Relaxed crystal structures

Rb2HgSiSe4 (I-42m), relaxed in r2SCAN:
{"group": "I-42m", "cell": {"a": 8.289, "c": 6.92}, "sites": [["Rb", "4c", 0, 0.5, 0], ["Hg", "2a", 0, 0, 0], ["Si", "2b", 0, 0, 0.5], ["Se", "8i", 0.1545, 0.1545, 0.2935]]}
